Relaxed structures from a DFT study of Au on W's site in free-standing monolayer 2H-WS2

They can include metastable forms and reference structures, such as a clean host or a free molecule. Learned potentials proposed many of the starting structures, and made any amorphous part.

A slab (AuS72W35, charge -2, net moment 1 μB), relaxed in rev-vdW-DF2:
108
Lattice="19.0394 0 0 -9.5197 16.4886 0 0 0 19" pbc="T T F"
S -7.421 15.277 7.668
S -6.22 12.702 8.045
S -4.59 15.524 8.044
S 3.134 1.849 8.056
S 6.364 1.833 8.092
S 9.528 1.833 8.145
S -0.073 1.969 8.078
S 1.57 4.638 8.099
S 4.754 4.588 8.099
S 7.935 4.583 8.126
S -3.17 7.325 8.149
S -0.008 7.339 8.138
S 3.166 7.346 8.117
S 6.342 7.332 8.115
S 9.518 7.326 8.126
S 12.696 7.321 8.145
S -4.715 10.032 8.12
S -1.561 10.059 8.136
S 1.588 10.076 8.131
S 4.742 10.074 8.117
S 7.923 10.079 8.1
S 11.114 10.061 8.093
S -3.093 12.778 8.093
S 0.027 12.811 8.136
S 3.16 12.826 8.139
S 6.288 12.81 8.1
S 9.485 12.852 8.058
S -1.525 15.556 8.119
S 1.591 15.571 8.149
S 7.779 15.568 8.081
S 12.677 1.841 8.171
S 15.816 1.86 8.178
S -1.619 4.608 8.151
S 11.105 4.581 8.154
S 14.263 4.589 8.171
S 4.72 15.586 8.152
Au -9.146 16.275 8.951
W -7.823 13.721 9.519
W -6.273 16.404 9.519
W 4.742 2.729 9.64
W 9.528 11.019 9.642
W -4.685 13.698 9.634
W 7.922 2.748 9.696
W 1.532 2.81 9.665
W 11.089 2.755 9.735
W -3.181 5.52 9.739
W -0.005 5.515 9.713
W 3.167 5.51 9.679
W 6.336 5.496 9.686
W 9.509 5.503 9.711
W 12.679 5.508 9.735
W -4.752 8.238 9.72
W -1.583 8.246 9.723
W 1.587 8.25 9.707
W 4.757 8.246 9.692
W 7.928 8.254 9.687
W 11.101 8.255 9.697
W -6.314 10.95 9.667
W -3.145 10.976 9.701
W 0.013 10.985 9.716
W 3.168 10.989 9.708
W 6.331 10.991 9.68
W -1.558 13.724 9.701
W 1.586 13.736 9.723
W 4.741 13.735 9.715
W 7.851 13.758 9.668
W -3.12 16.482 9.666
W 0.009 16.485 9.72
W 3.148 16.483 9.739
W 15.785 0.039 9.752
W 14.251 2.764 9.755
W 17.378 2.798 9.75
S 3.117 1.751 11.141
S 9.563 12.915 11.142
S -7.773 15.481 11.146
S 6.311 1.825 11.244
S -0.011 1.892 11.235
S 4.742 4.547 11.238
S 7.953 10.109 11.239
S 11.095 10.111 11.245
S -6.322 12.819 11.178
S -4.742 15.555 11.178
S 7.875 15.551 11.238
S 9.492 1.835 11.293
S 12.661 1.835 11.32
S 15.835 1.85 11.332
S -1.593 4.619 11.317
S 1.596 4.594 11.267
S 7.91 4.582 11.271
S 11.082 4.594 11.303
S 14.261 4.606 11.32
S -3.172 7.344 11.31
S 0.009 7.335 11.292
S 3.179 7.324 11.27
S 6.345 7.33 11.263
S 9.507 7.348 11.272
S 12.676 7.351 11.293
S -4.749 10.079 11.277
S -1.575 10.076 11.294
S 1.596 10.071 11.291
S 4.766 10.073 11.27
S -3.155 12.814 11.266
S 0.006 12.814 11.294
S 3.171 12.813 11.293
S 6.338 12.809 11.269
S -1.583 15.562 11.276
S 1.573 15.563 11.31
S 4.722 15.559 11.318
